Relaxed surfaces of YNiSi3 (Cmmm)

Miller indices refer to the conventional cell with roughly a = 3.9 Å, b = 20.9 Å, c = 3.9 Å. A slab's termination, or an adsorbate's site, needn't be the most stable one. Unless it was free, the lattice is the bulk crystal's, which may come from another functional.

A (010) slab (4 Ni, 12 Si and 4 Y atoms), relaxed in r2SCAN:
20
Lattice="5.5724 0 0 0.0427 5.5722 0 0 0 23.415" pbc="T T F"
Si 1.214 1.181 7.422
Si 1.25 4.332 7.42
Si 4.401 4.343 7.422
Si 4.376 1.181 7.457
Ni 2.811 2.759 8.117
Ni 0.062 5.529 9.068
Y 5.59 2.763 9.87
Y 2.828 5.552 9.87
Si 2.76 2.81 10.896
Si 0.068 5.523 11.187
Si 4.133 1.427 12.238
Si 1.441 4.139 12.529
Y 1.372 1.397 13.555
Y 4.183 4.187 13.555
Ni 4.139 1.421 14.357
Ni 1.39 4.191 15.308
Si 2.944 0.196 16.003
Si 5.354 0.196 15.968
Si 2.951 2.618 16.005
Si 5.372 2.606 16.003

A (010) slab with H added as an adsorbate (1 H, 8 Ni, 24 Si and 8 Y atoms), relaxed in r2SCAN with the first 20 atoms held:
41
Lattice="-5.5297 5.5722 0 -5.615 -5.5722 0 0 0 23.415" pbc="T T F"
Si -6.787 -1.229 6.172
Si -4.365 -1.24 6.17
Si -9.93 1.181 6.172
Si -6.768 1.181 6.207
Si -4.358 1.181 6.172
Si -1.196 1.181 6.207
Si -6.744 4.343 6.172
Si -4.323 4.332 6.17
Ni -8.334 2.759 6.867
Ni -2.761 2.759 6.867
Ni -5.553 -0.043 7.818
Ni -5.51 5.529 7.818
Y -5.598 -2.809 8.62
Y -8.359 -0.02 8.62
Y -2.787 -0.02 8.62
Y -5.555 2.763 8.62
Si -2.855 -2.762 9.646
Si -2.813 2.81 9.646
Si -5.547 -0.049 9.937
Si -5.504 5.523 9.937
Si -7.02 1.41 11.036
Si -1.438 1.429 10.979
Si -4.172 -1.423 11.289
Si -4.139 4.143 11.304
Y -1.411 -1.381 12.184
Y -4.188 1.402 12.236
Y -4.255 -4.166 12.29
Y -6.985 -1.407 12.254
Ni -1.42 1.42 13.101
Ni -7.112 1.371 13.206
Ni -4.207 -1.346 13.848
Ni -4.197 4.118 13.837
Si -5.708 0.195 14.566
Si -0.174 0.154 14.629
Si -8.124 2.828 14.594
Si -5.778 -2.952 14.703
Si -8.205 -2.928 14.704
Si -8.253 0.011 14.691
Si -2.586 0.159 14.676
Si -5.758 2.605 14.747
H -8.272 0.267 16.156

A (010) slab with H added as an adsorbate (1 H, 8 Ni, 24 Si and 8 Y atoms), relaxed in r2SCAN with the first 20 atoms held:
41
Lattice="-5.5297 5.5722 0 -5.615 -5.5722 0 0 0 23.415" pbc="T T F"
Si -6.787 -1.229 6.172
Si -4.365 -1.24 6.17
Si -9.93 1.181 6.172
Si -6.768 1.181 6.207
Si -4.358 1.181 6.172
Si -1.196 1.181 6.207
Si -6.744 4.343 6.172
Si -4.323 4.332 6.17
Ni -8.334 2.759 6.867
Ni -2.761 2.759 6.867
Ni -5.553 -0.043 7.818
Ni -5.51 5.529 7.818
Y -5.598 -2.809 8.62
Y -8.359 -0.02 8.62
Y -2.787 -0.02 8.62
Y -5.555 2.763 8.62
Si -2.855 -2.762 9.646
Si -2.813 2.81 9.646
Si -5.547 -0.049 9.937
Si -5.504 5.523 9.937
Si -7.029 1.413 10.984
Si -1.442 1.42 11.024
Si -4.181 -1.439 11.287
Si -4.138 4.135 11.297
Y -6.989 -1.381 12.239
Y -1.426 -1.411 12.241
Y -4.257 -4.175 12.3
Y -4.217 1.39 12.299
Ni -7.017 1.409 13.099
Ni -1.526 1.41 13.171
Ni -4.237 -1.409 14.039
Ni -4.197 4.189 14.007
Si -5.826 -2.982 14.728
Si -8.224 -2.868 14.732
Si -2.629 0.093 14.719
Si -8.195 0.172 14.72
Si -5.793 0.175 14.684
Si -0.23 0.187 14.686
Si -8.183 2.613 14.744
Si -5.777 2.603 14.726
H -2.893 1.361 15.81

A (010) slab with S added as an adsorbate (8 Ni, 1 S, 24 Si and 8 Y atoms), relaxed in r2SCAN with the first 20 atoms held:
41
Lattice="-5.5297 5.5722 0 -5.615 -5.5722 0 0 0 23.415" pbc="T T F"
Si -6.787 -1.229 6.172
Si -4.365 -1.24 6.17
Si -9.93 1.181 6.172
Si -6.768 1.181 6.207
Si -4.358 1.181 6.172
Si -1.196 1.181 6.207
Si -6.744 4.343 6.172
Si -4.323 4.332 6.17
Ni -8.334 2.759 6.867
Ni -2.761 2.759 6.867
Ni -5.553 -0.043 7.818
Ni -5.51 5.529 7.818
Y -5.598 -2.809 8.62
Y -8.359 -0.02 8.62
Y -2.787 -0.02 8.62
Y -5.555 2.763 8.62
Si -2.855 -2.762 9.646
Si -2.813 2.81 9.646
Si -5.547 -0.049 9.937
Si -5.504 5.523 9.937
Si -7.008 1.433 11.04
Si -1.427 1.436 10.972
Si -9.744 -1.408 11.304
Si -4.166 -1.422 11.295
Y -4.275 -4.163 12.233
Y -4.167 1.414 12.169
Y -6.977 -1.389 12.28
Y -1.411 -1.382 12.28
Ni -1.462 1.419 13.089
Ni -7.091 1.4 13.22
Ni -4.186 -1.383 13.871
Ni -4.164 4.191 13.867
Si -5.802 -5.367 14.629
Si -5.607 0.24 14.582
Si -5.612 2.584 14.634
Si -5.787 -2.961 14.658
Si -8.264 0.12 14.688
Si -2.632 0.2 14.701
Si -2.622 2.635 14.705
Si -8.208 2.695 14.725
S -8.441 1.376 16.447

A (010) slab with S added as an adsorbate (8 Ni, 1 S, 24 Si and 8 Y atoms), relaxed in r2SCAN with the first 20 atoms held:
41
Lattice="-5.5297 5.5722 0 -5.615 -5.5722 0 0 0 23.415" pbc="T T F"
Si -6.787 -1.229 6.172
Si -4.365 -1.24 6.17
Si -9.93 1.181 6.172
Si -6.768 1.181 6.207
Si -4.358 1.181 6.172
Si -1.196 1.181 6.207
Si -6.744 4.343 6.172
Si -4.323 4.332 6.17
Ni -8.334 2.759 6.867
Ni -2.761 2.759 6.867
Ni -5.553 -0.043 7.818
Ni -5.51 5.529 7.818
Y -5.598 -2.809 8.62
Y -8.359 -0.02 8.62
Y -2.787 -0.02 8.62
Y -5.555 2.763 8.62
Si -2.855 -2.762 9.646
Si -2.813 2.81 9.646
Si -5.547 -0.049 9.937
Si -5.504 5.523 9.937
Si -1.436 1.423 11.008
Si -7.007 1.421 11.069
Si -4.115 4.122 11.189
Si -4.174 -1.434 11.302
Y -7.012 -1.403 12.25
Y -4.182 1.405 12.25
Y -4.272 -4.221 12.275
Y -1.385 -1.357 12.275
Ni -1.424 1.411 13.141
Ni -7.048 1.463 13.257
Ni -4.277 -1.329 13.757
Si -2.821 -2.797 14.476
Si -5.79 -2.937 14.69
Si -5.718 0.122 14.659
Si -2.658 0.171 14.69
Ni -4.189 4.197 14.711
Si -0.248 0.226 14.828
Si -8.083 0.18 14.947
Si -5.757 2.488 14.947
Si -2.588 2.584 14.863
S -7.691 2.111 16.407
